Relaxed structures: amorphous Sb37Ge29Se34

A learned potential made each cell by melting and quenching, and DFT then relaxed it at 0 K.

A cell of the glass, with its volume free (Ge28Sb36Se33), relaxed in r2SCAN+rVV10:
97
Lattice="14.0703 0 0 0 14.0703 0 0 0 14.0703" pbc="T T T"
Se 10.415 6.499 0.18
Se 2.514 3.61 0.405
Ge 0.188 8.123 0.49
Ge 3.826 9.88 0.633
Se 6.12 2.573 0.658
Se 6.8 6.863 0.802
Sb 7.874 4.518 0.989
Ge 8.652 10.46 1.1
Sb 13.863 4.828 1.302
Se 11.088 10.187 1.256
Ge 4.917 12.047 1.305
Se 8.777 12.869 1.346
Ge 4.533 6.54 1.566
Sb 2.63 13.381 1.668
Ge 4.209 3.105 1.988
Ge 11.457 5.476 2.117
Se 10.061 1.621 2.307
Se 13.908 0.932 2.494
Se 3.853 8.581 2.638
Sb 0.317 8.151 3.202
Ge 7.441 9.446 3.191
Ge 3.341 1.249 3.344
Sb 13.801 10.958 3.347
Ge 10.236 3.727 3.387
Se 4.632 4.984 3.37
Sb 11.681 14.029 3.433
Se 5.886 11.523 3.451
Se 7.983 4.436 3.579
Ge 8.008 12.971 3.795
Sb 1.016 4.712 3.901
Sb 11.688 7.359 3.954
Ge 1.106 2.016 4.223
Se 9.189 10.836 4.285
Sb 2.312 11.468 4.554
Se 5.227 1.101 4.794
Ge 12.947 5.417 5.357
Ge 8.002 8.002 5.481
Ge 11.257 3.653 5.639
Se 3.028 7.174 6.007
Sb 12.587 11.071 6.022
Sb 11.67 1.045 6.133
Se 6.82 5.926 6.194
Sb 4.688 13.036 6.234
Se 6.106 9.421 6.382
Ge 2.309 9.456 6.438
Ge 0.732 12.584 6.448
Sb 0.447 1.211 6.687
Sb 8.049 2.141 6.763
Ge 5.163 7.363 7.047
Se 3.903 3.982 7.084
Sb 7.427 12.436 7.155
Sb 9.891 9.103 7.319
Sb 9.543 4.514 7.525
Ge 13.246 6.693 7.461
Sb 14.056 9.265 7.735
Sb 5.577 2.367 8.2
Se 3.585 10.372 8.307
Ge 8.834 0.267 8.5
Sb 3.528 0.226 8.588
Sb 0.346 4.657 8.683
Sb 10.897 6.969 8.776
Ge 3.02 5.234 8.938
Sb 1.645 12.036 8.943
Se 11.244 3.383 9.255
Se 11.919 11.754 9.32
Se 4.792 6.999 9.435
Sb 7.977 9.82 9.381
Sb 11.579 0.324 9.606
Sb 5.7 12.572 9.597
Ge 7.288 5.955 9.658
Se 0.134 0.918 10.389
Se 7.39 0.312 10.548
Se 1.253 7.944 10.797
Se 3.052 3.819 10.867
Sb 5.478 2.654 11.102
Se 8.215 7.789 11.066
Ge 9.645 11.155 11.181
Sb 11.452 9.129 11.406
Sb 13.461 11.161 11.398
Sb 10.84 4.832 11.474
Sb 13.788 4.743 11.591
Ge 2.534 9.921 11.592
Se 7.108 4.574 11.703
Sb 10.286 13.763 12.171
Se 4.034 12.504 12.264
Ge 0.335 0.592 12.732
Ge 1.179 6.662 12.792
Se 4.471 8.644 12.765
Se 7.582 10.655 12.862
Se 11.016 2.719 13.088
Sb 3.045 0.7 13.189
Sb 3.697 5.775 13.19
Ge 13.418 2.814 13.53
Sb 12.585 12.837 13.61
Sb 6.612 13.023 13.575
Ge 11.832 8.441 13.92
Se 1.429 10.292 14.027

A cell of the glass, with its volume free (Ge30Sb38Se35), relaxed in r2SCAN+rVV10:
103
Lattice="14.3347 0 0 0 14.3347 0 0 0 14.3347" pbc="T T T"
Ge 1.203 11.402 0.011
Se 9.416 5.662 0.231
Sb 4.882 9.63 0.193
Sb 2.58 0.129 0.362
Se 2.453 3.805 0.369
Sb 11.678 7.947 0.499
Sb 5.458 0.214 0.798
Sb 2.126 8.896 0.845
Ge 13.34 5.8 1.016
Sb 8.884 9.254 1.051
Se 5.598 2.788 1.431
Se 13.68 1.845 1.719
Sb 6.323 7.641 1.819
Se 13.038 9.81 1.849
Se 5.462 11.531 2.098
Se 1.494 12.758 2.059
Se 10.88 14.197 2.141
Ge 1.187 3.2 2.32
Sb 12.019 3.76 2.317
Sb 3.906 5.923 2.742
Se 0.246 6.911 2.712
Sb 8.112 11.449 3.037
Se 10.483 7.456 3.088
Ge 12.465 12.596 3.065
Sb 8.805 3.303 3.255
Se 2.2 9.684 3.411
Se 2.581 1.57 3.456
Ge 11.851 9.209 3.825
Ge 3.628 11.802 3.765
Ge 9.723 0.899 3.927
Ge 0.856 5.007 4.012
Se 5.785 0.344 4.096
Se 10.73 11.265 4.435
Ge 6.574 2.604 4.563
Se 12.907 4.303 4.647
Ge 7.915 13.702 4.621
Ge 5.284 4.715 4.694
Sb 3.806 8.019 4.707
Ge 0.849 0.933 5.065
Sb 7.13 9.695 5.122
Ge 13.027 13.982 5.138
Sb 7.47 6.184 5.323
Se 13.446 8.855 5.593
Se 11.245 1.175 5.799
Se 2.294 13.392 5.939
Sb 9.339 4.138 6.043
Ge 4.918 10.922 6.118
Sb 1.871 6.708 6.38
Se 1.008 2.602 6.721
Se 7.497 2.379 6.806
Ge 7.964 12.946 6.92
Sb 3.875 4.745 6.964
Sb 9.07 10.481 7.141
Sb 4.071 0.683 7.293
Se 10.039 7.421 7.266
Ge 5.934 6.369 7.539
Ge 12.276 7.854 7.454
Ge 13.503 13.429 7.515
Sb 1.098 11.602 7.575
Ge 5.621 12.823 7.713
Ge 9.887 14.294 7.93
Se 13.442 5.797 7.995
Sb 5.085 8.891 8.034
Se 11.545 12.63 8.604
Sb 14.307 1.326 8.808
Sb 2.521 8.071 9.009
Se 12.907 9.478 9.142
Ge 2.436 0.364 9.447
Sb 10.334 2.396 9.429
Sb 5.507 2.52 9.398
Sb 7.439 9.888 9.472
Se 1.916 4.064 9.718
Se 2.222 12.3 9.793
Sb 6.256 5.302 10.01
Sb 10.005 5.24 10.147
Ge 12.67 5.641 10.251
Sb 5.86 12.142 10.308
Ge 7.861 1.741 10.45
Sb 8.405 13.501 10.4
Sb 3.463 5.997 10.818
Ge 12.601 8.002 10.984
Sb 3.5 1.9 11.476
Sb 14.308 3.894 11.534
Ge 9.779 10.539 11.559
Se 13.615 0.189 11.689
Ge 11.44 1.212 11.735
Sb 7.087 7.767 11.827
Se 10.342 8.144 11.797
Se 4.587 8.409 12.009
Sb 13.54 11.871 12.362
Se 5.44 0.371 12.507
Ge 9.788 4.25 12.639
Ge 7.931 2.64 12.725
Ge 9.812 13.932 12.694
Se 13.877 8.698 12.843
Se 7.77 10.2 13.094
Se 3.083 12.372 13.166
Se 11.769 3.066 13.292
Sb 5.738 3.946 13.452
Sb 1.028 5.746 13.557
Sb 11.026 11.808 13.758
Ge 7.089 6.198 14.061
Se 8.619 0.957 14.291

A cell of the glass, with its volume free (Ge28Sb36Se33), relaxed in r2SCAN+rVV10:
97
Lattice="14.0288 0 0 0 14.0288 0 0 0 14.0288" pbc="T T T"
Sb 9.885 10.518 0.029
Sb 13.773 3.532 0.172
Ge 3.713 7.596 0.154
Ge 12.026 1.397 0.411
Sb 13.471 7.804 0.363
Se 5.463 4.167 0.584
Ge 5.987 6.643 0.825
Sb 0.088 13.931 1.222
Se 11.679 5.074 1.325
Sb 7.164 0.49 1.703
Sb 1.881 8.232 1.982
Ge 11.676 9.654 1.962
Ge 7.928 9.156 2.242
Se 4.873 10.551 2.237
Ge 2.833 11.836 2.329
Sb 9.825 13.702 2.295
Se 10.83 2.119 2.389
Sb 1.062 2.362 2.427
Se 1.51 5.708 2.703
Se 3.634 0.035 2.933
Sb 12.78 12.104 3.082
Se 6.361 7.345 3.359
Sb 7.519 3.499 3.489
Se 10.027 8.227 3.469
Sb 4.714 4.524 3.789
Sb 12.082 5.325 3.818
Ge 4.215 8.602 3.759
Ge 5.82 13.5 3.831
Se 7.924 11.057 3.893
Sb 13.023 2.637 4.396
Sb 1.182 11.107 4.38
Sb 9.391 5.029 5.053
Ge 1.62 5.828 5.101
Se 9.603 0.069 5.164
Ge 9.296 9.739 5.232
Se 4.106 2.457 5.439
Sb 1.487 13.787 5.37
Sb 6.568 1.534 5.465
Ge 11.608 12.835 5.476
Se 0.611 7.907 5.563
Se 3.948 6.227 5.697
Se 4.108 9.979 5.846
Ge 5.138 12.149 5.883
Se 0.875 3.825 6.082
Sb 10.416 2.714 6.444
Se 11.12 10.639 6.446
Se 7.829 8.486 6.668
Ge 11.28 6.807 6.885
Se 3.428 13.406 7.064
Ge 13.445 13.371 7.075
Se 6.688 4.42 7.4
Ge 4.095 3.846 7.605
Se 6.821 12.279 7.613
Ge 13.578 7.863 7.774
Se 13.346 1.543 7.978
Se 11.59 4.668 8.178
Se 0.807 9.957 8.191
Sb 8.206 2.388 8.344
Ge 9.53 7.923 8.29
Sb 5.981 9.968 8.67
Se 0.974 6.129 8.943
Se 4.697 7.149 8.949
Ge 13.476 11.743 8.957
Se 4.576 1.954 9.268
Ge 6.271 5.462 9.589
Ge 9.685 4.279 9.693
Se 10.621 13.753 9.699
Ge 8.509 6.398 9.969
Ge 9.943 9.641 9.995
Ge 11.399 11.582 10.265
Se 1.254 3.123 10.44
Sb 2.537 7.639 10.41
Sb 12.909 0.961 10.46
Se 0.687 13.079 10.544
Ge 13.444 4.853 10.618
Se 3.883 10.591 10.578
Sb 4.623 13.17 10.583
Ge 5.319 3.521 10.888
Sb 7.579 10.019 11.14
Sb 11.463 7.736 11.159
Sb 7.469 12.935 11.29
Se 7.263 2.376 11.702
Se 10.702 3.811 11.808
Sb 13.774 9.316 11.985
Sb 7.643 6.812 12.457
Ge 2.688 6.077 12.583
Sb 1.918 2.005 12.694
Ge 3.825 3.925 12.815
Ge 0.265 5.817 12.821
Sb 12.258 11.634 12.827
Sb 4.52 10.008 13.245
Sb 8.469 4.018 13.332
Sb 4.233 13.804 13.411
Se 10.186 0.224 13.496
Sb 10.127 7.657 13.693
Sb 2.239 11.74 13.727
Sb 6.733 12.268 14.019

A cell of the glass, with its volume free (Ge30Sb38Se35), relaxed in r2SCAN+rVV10:
103
Lattice="14.4284 0 0 0 14.4284 0 0 0 14.4284" pbc="T T T"
Sb 10.993 0.993 0.245
Se 9.429 7.563 0.181
Ge 4.423 8.127 0.274
Se 10.804 11.57 0.282
Se 3.166 4.415 0.676
Sb 14.295 2.706 0.791
Sb 8.292 10.967 0.981
Ge 14.412 12.043 1.033
Ge 7.427 13.493 1.151
Sb 2.422 0.681 1.458
Ge 12.289 13.298 1.646
Se 5.611 9.672 1.821
Ge 14.24 7.232 1.993
Sb 2.3 8.343 2.027
Se 10.639 4.745 2.062
Se 9.223 0.338 2.288
Sb 7.96 2.884 2.449
Ge 10.117 7.103 2.445
Ge 14.284 4.796 2.526
Ge 1.758 10.983 2.593
Se 13.949 0.875 2.747
Se 6.517 5.347 3.041
Ge 3.293 13.079 2.979
Ge 5.758 13.681 3
Sb 12.303 8.476 3.471
Ge 5.933 1.623 3.713
Ge 12.261 4.43 3.827
Sb 9.072 10.952 3.791
Se 3.938 2.871 3.96
Ge 5.855 8.778 4.034
Sb 11.598 12.346 4.095
Sb 3.635 7.23 4.291
Sb 8.035 7.05 4.37
Ge 12.617 1.989 4.456
Se 1.311 4.806 4.459
Se 0.54 10.217 4.715
Ge 7.097 12.535 4.736
Se 9.094 2.974 4.841
Ge 5.036 4.783 5.03
Se 3.019 13.733 5.299
Sb 10.773 0.272 5.582
Sb 12.018 6.515 5.56
Sb 5.19 10.891 5.573
Ge 1.711 8.402 5.804
Ge 7.174 1.796 5.855
Ge 0.232 6.356 6.031
Sb 0.479 13.786 5.999
Se 0.021 2.045 6.092
Sb 9.298 9.015 6.835
Sb 7.924 13.834 6.932
Se 5.891 7.479 7.09
Ge 6.775 9.717 7.277
Sb 7.064 3.999 7.368
Se 4.094 1.448 7.568
Se 12.238 13.986 7.674
Se 3.166 5.522 7.785
Sb 12.648 8.755 7.849
Sb 2.404 9.584 8.087
Ge 12.837 1.924 8.155
Sb 10.816 10.867 8.514
Sb 9.084 2.275 8.609
Sb 0.663 5.469 8.588
Sb 1.576 13.907 8.719
Sb 5.562 13.968 8.667
Sb 8.613 6.986 8.776
Se 11.978 4.911 9.047
Sb 4.147 7.546 9.149
Sb 4.938 3.266 9.283
Se 0.61 1.82 9.441
Ge 11.183 7.12 9.358
Se 6.5 10.53 9.51
Sb 0.487 8.221 9.745
Sb 14.053 12.023 9.946
Sb 6.96 1.443 10.337
Ge 10.42 3.67 10.443
Ge 8.058 8.955 10.482
Se 1.985 11.732 11.006
Sb 10.235 10.327 11.306
Se 9.08 12.864 11.339
Se 11.747 2.014 11.514
Se 11.792 7.821 11.556
Se 9.093 4.973 11.911
Se 4.627 5.257 11.888
Ge 14.313 1.952 11.962
Se 3.129 1.744 12.053
Se 13.102 13.308 12.101
Se 0.524 4.439 12.183
Sb 2.612 7.795 12.15
Se 6.838 7.825 12.204
Sb 4.9 9.55 12.502
Ge 2.775 3.989 12.787
Ge 1.615 10.176 12.822
Se 5.399 13.447 12.842
Ge 10.802 13.318 12.926
Sb 7.62 0.376 13.25
Sb 11.084 5.976 13.372
Sb 13.513 10.281 13.579
Ge 1.416 13.416 13.928
Ge 4.311 0.852 13.974
Se 13.713 7.658 14.157
Se 6.185 2.331 14.323
Se 2.999 11.491 14.343
Sb 5.418 5.604 14.399

A cell of the glass, with its volume free (Ge28Sb36Se33), relaxed in r2SCAN+rVV10:
97
Lattice="14.0346 0 0 0 14.0346 0 0 0 14.0346" pbc="T T T"
Sb 6.147 2.143 0.07
Ge 4.536 6.259 0.062
Sb 2.63 12.472 0.085
Sb 5.433 8.841 0.298
Se 8.782 7.592 0.483
Se 1.569 8.433 0.736
Ge 5.31 13.316 0.803
Ge 10.866 2.985 0.941
Sb 11.714 9.285 0.945
Se 9.271 13.49 1.211
Ge 3.257 10.119 1.402
Sb 13.667 5.473 1.477
Ge 13.255 2.745 1.711
Ge 7.719 5.854 1.725
Sb 12.902 13.499 1.791
Sb 2.184 2.401 1.996
Sb 9.073 9.713 2.021
Ge 1.55 13.827 2.115
Se 3.987 5.434 2.271
Ge 11.424 6.863 2.274
Ge 1.867 6.691 2.465
Sb 7.543 1.716 2.604
Sb 13.365 10.807 2.709
Se 6.243 12.305 2.814
Sb 9.307 4.033 2.905
Sb 4.759 2.154 3.446
Se 5.927 8.879 3.384
Sb 2.319 10.307 4.01
Sb 6.538 6.454 4.076
Ge 2.481 13.048 4.249
Ge 12.1 0.179 4.253
Se 12.935 2.506 4.28
Se 12.623 7.767 4.271
Ge 4.86 13.622 4.309
Se 9.729 0.099 4.776
Se 9.091 7.194 4.778
Ge 1.613 7.314 4.946
Ge 11.126 4.059 4.984
Sb 7.401 3.66 5.525
Sb 12.431 10.59 5.484
Se 0.792 5.07 5.636
Sb 4.618 9.41 5.632
Se 7.91 10.81 5.913
Sb 3.677 3.054 5.966
Se 3.81 6.973 6.031
Sb 1.616 0.935 6.064
Ge 10.029 12.007 6.056
Se 13.118 13.103 6.127
Sb 12.524 6.063 6.272
Ge 8.673 8.631 6.605
Se 0.86 9.646 6.581
Sb 9.781 2.661 6.821
Sb 5.455 13.001 6.864
Sb 5.783 1.77 7.456
Ge 2.928 13.356 7.721
Ge 7.303 5.21 7.849
Se 10.617 8.88 7.943
Se 6.925 7.657 7.95
Ge 1.726 11.213 8.122
Se 9.612 4.827 8.369
Se 10.35 12.602 8.556
Sb 2.38 3.57 8.787
Se 3.518 9.839 8.901
Se 13.546 0.783 8.959
Sb 10.871 1.02 9.63
Se 12.523 4.336 9.558
Se 0.899 7.269 9.699
Se 6.121 4.638 9.944
Se 14.01 11.279 9.853
Sb 9.527 7.511 9.955
Sb 4.47 2.135 10.106
Ge 0.228 2.781 10.125
Sb 3.254 6.038 10.069
Se 3.078 13.756 10.09
Sb 8.188 12.169 10.152
Se 7.899 0.898 10.27
Ge 13.293 6.1 11
Se 8.238 9.311 11.245
Ge 0.469 13.452 11.177
Sb 3.569 10.531 11.384
Se 11.646 7.744 11.529
Sb 8.509 4.652 11.837
Se 4.929 8.378 11.757
Sb 0.779 9.55 11.807
Sb 10.277 11.228 11.886
Sb 11.707 13.863 12.096
Ge 8.174 2.009 12.362
Ge 2.821 5.168 12.642
Sb 0.104 2.371 12.758
Ge 0.356 5.061 12.984
Se 6.455 11.953 13.136
Sb 3.032 2.46 13.185
Se 10.84 4.671 13.3
Se 0.172 11.612 13.368
Ge 10.024 1.068 13.656
Ge 6.594 4.838 13.812
Ge 8.692 11.492 14.024

A cell of the glass, with its volume free (Ge30Sb38Se35), relaxed in r2SCAN+rVV10:
103
Lattice="14.3853 0 0 0 14.3853 0 0 0 14.3853" pbc="T T T"
Se 10.628 0.745 0.009
Sb 8.166 4.267 0.077
Se 8.31 8.509 0.059
Ge 13.025 1.377 0.177
Sb 4.8 4.763 0.544
Sb 13.115 8.566 0.572
Se 0.316 14.324 1.085
Sb 12.596 3.839 1.184
Sb 7.519 11.601 1.324
Ge 13.719 12.063 1.324
Ge 8.609 6.534 1.435
Se 4.158 13.047 1.446
Sb 2.253 7.055 1.677
Ge 3.206 10.932 1.658
Se 4.86 1.969 1.804
Ge 10.147 11.29 1.773
Se 1.272 3.121 2.14
Sb 11.1 6.748 2.517
Ge 8.563 3.238 2.551
Ge 0.399 8.801 2.653
Sb 11.491 13.454 2.928
Se 4.351 9.301 3.034
Se 1.117 11.15 2.963
Ge 6.802 1.579 3.174
Sb 6.593 6.594 3.192
Ge 10.078 9.176 3.218
Ge 7.373 13.563 3.169
Sb 11.097 2.636 3.273
Ge 3.172 2.476 3.423
Ge 1.438 5.122 3.465
Ge 6.371 10.479 3.536
Se 2.399 0.395 4.4
Se 8.006 4.742 4.403
Se 9.352 13.873 4.486
Se 3.433 4.437 4.703
Sb 7.881 8.646 4.743
Se 5.817 12.497 4.698
Sb 11.173 5.042 4.924
Se 11.163 10.34 5.004
Ge 13.96 5.285 5.15
Sb 13.92 7.932 5.053
Sb 0.049 1.34 5.246
Se 5.864 1.798 5.345
Sb 13.299 13.005 5.28
Sb 11.42 8.218 6.556
Se 2.738 12.176 6.572
Ge 6.903 3.451 6.884
Sb 11.463 2.198 7.004
Sb 3.472 0.236 7.102
Sb 11.195 13.673 7.141
Sb 1.051 9.157 7.186
Sb 8.759 11.342 7.406
Se 5.828 6.999 7.504
Ge 0.173 5.026 7.641
Sb 7.113 13.688 7.563
Se 1.027 1.166 7.748
Ge 8.993 2.537 7.994
Sb 4.032 10.488 8.083
Se 3.676 4.141 8.246
Sb 12.876 10.164 8.167
Ge 6.954 9.103 8.333
Se 1.491 6.938 8.438
Se 9.188 7.945 8.512
Se 12.324 5.706 8.578
Sb 5.605 2.39 9.203
Ge 5.504 12.434 9.271
Ge 1.409 3.331 9.357
Ge 4.967 5.877 9.392
Sb 12.725 13.623 9.597
Sb 12.633 2.218 9.678
Sb 9.343 4.679 9.662
Ge 1.48 12.593 9.695
Sb 8.297 0.663 9.825
Se 3.728 13.983 9.843
Ge 9.14 11.343 10.001
Se 2.407 10.334 10.146
Se 6.767 4.41 10.569
Ge 10.303 13.388 10.605
Sb 9.945 8.935 10.81
Sb 12.821 9.233 10.83
Sb 13.43 6.369 10.888
Sb 5.939 9.229 10.935
Ge 6.962 11.661 11.144
Sb 10.322 2.617 11.412
Sb 3.386 6.989 11.363
Ge 1.391 1.152 11.55
Se 2.302 4.69 11.9
Se 0.871 13.194 12.027
Sb 7.69 7.334 12.224
Se 13.888 2.339 12.577
Sb 4.42 3.175 12.554
Se 11.4 6.38 12.585
Ge 9.963 13.276 13.036
Ge 7.496 12.941 13.261
Ge 4.152 13.57 13.292
Se 6.296 0.584 13.436
Se 5.096 6.951 13.408
Ge 10.82 4.213 13.527
Sb 0.255 10.625 13.531
Se 2.817 1.366 13.617
Se 10.987 11.239 13.845
Se 2.698 9.86 13.995
Se 0.33 6.576 14.337
